Relaxed point defects in Ca4Sb2Te (I-42d)

Each is one defect in a periodic cell, named by the atoms that it adds and removes. Nearby atoms may have rearranged, and its site needn't be the most stable one. Unless it was free, the lattice is the bulk crystal's, which may come from another functional.

One Ca vacancy (Ca39Sb20Te10, net moment 0.6 μB), relaxed in r2SCAN:
69
Lattice="9.4849 0 -9.4832 0 -9.4849 -9.4832 4.7425 -4.7425 -33.1911" pbc="T T T"
Ca 13.522 -12.565 -49.253
Sb 12.999 -11.861 -46.223
Ca 10.203 -11.141 -44.5
Ca 7.828 -13.501 -42.13
Sb 10.736 -11.853 -41.48
Ca 7.819 -10.168 -40.854
Ca 11.143 -8.762 -40.865
Sb 7.121 -12.992 -39.111
Sb 11.803 -5.997 -39.108
Ca 10.187 -12.555 -38.467
Te 9.46 -9.453 -37.95
Ca 6.381 -10.18 -37.418
Ca 12.555 -8.769 -37.389
Ca 12.566 -5.458 -36.113
Te 9.489 -4.727 -35.546
Ca 8.774 -7.786 -35.066
Ca 10.177 -11.159 -34.991
Sb 7.109 -10.691 -34.391
Sb 11.85 -8.238 -34.372
Ca 4.038 -11.138 -33.735
Ca 5.446 -7.805 -33.716
Ca 11.142 -5.445 -32.649
Sb 8.236 -7.087 -32.028
Ca 7.839 -10.176 -31.362
Ca 11.135 -8.764 -31.357
Te 4.746 -9.487 -30.823
Ca 5.428 -6.399 -30.262
Ca 8.767 -6.385 -28.974
Te 9.469 -9.405 -28.548
Ca 6.417 -10.196 -27.896
Sb 3.491 -11.849 -27.256
Sb 5.981 -7.126 -27.27
Ca 6.414 -4.042 -26.621
Te 9.478 -4.785 -26.061
Ca 8.916 -8.195 -25.513
Sb 7.059 -10.778 -24.889
Ca 5.497 -7.851 -24.276
Ca 4.002 -11.142 -24.231
Te 4.762 -4.747 -23.708
Ca 7.847 -4.048 -23.155
Sb 8.273 -7.139 -22.54
Sb 10.695 -2.381 -22.47
Ca 7.805 -10.207 -21.889
Te 4.729 -9.475 -21.345
Ca 5.461 -6.416 -20.794
Ca 4.041 -3.086 -20.783
Sb 2.38 -5.963 -20.152
Sb 7.134 -3.494 -20.144
Ca 8.805 -6.363 -19.501
Ca 10.201 -2.967 -19.243
Te 9.48 -9.469 -18.948
Ca 3.049 -8.811 -18.388
Sb 5.97 -7.115 -17.783
Ca 3.089 -5.446 -17.132
Ca 6.43 -4.042 -17.131
Te 9.491 -4.797 -16.581
Sb 2.472 -8.153 -15.371
Ca 5.489 -7.853 -14.748
Te 4.763 -4.737 -14.224
Ca 1.676 -5.45 -13.684
Ca 7.859 -4.006 -13.739
Ca 1.66 -8.768 -12.386
Ca 4.028 -3.101 -11.359
Sb 2.385 -5.975 -10.667
Sb 7.133 -3.521 -10.694
Ca 6.402 -0.71 -8.948
Sb 3.625 -2.391 -8.407
Ca 3.734 -1.644 -5.435
Sb 1.156 -2.344 -3.567
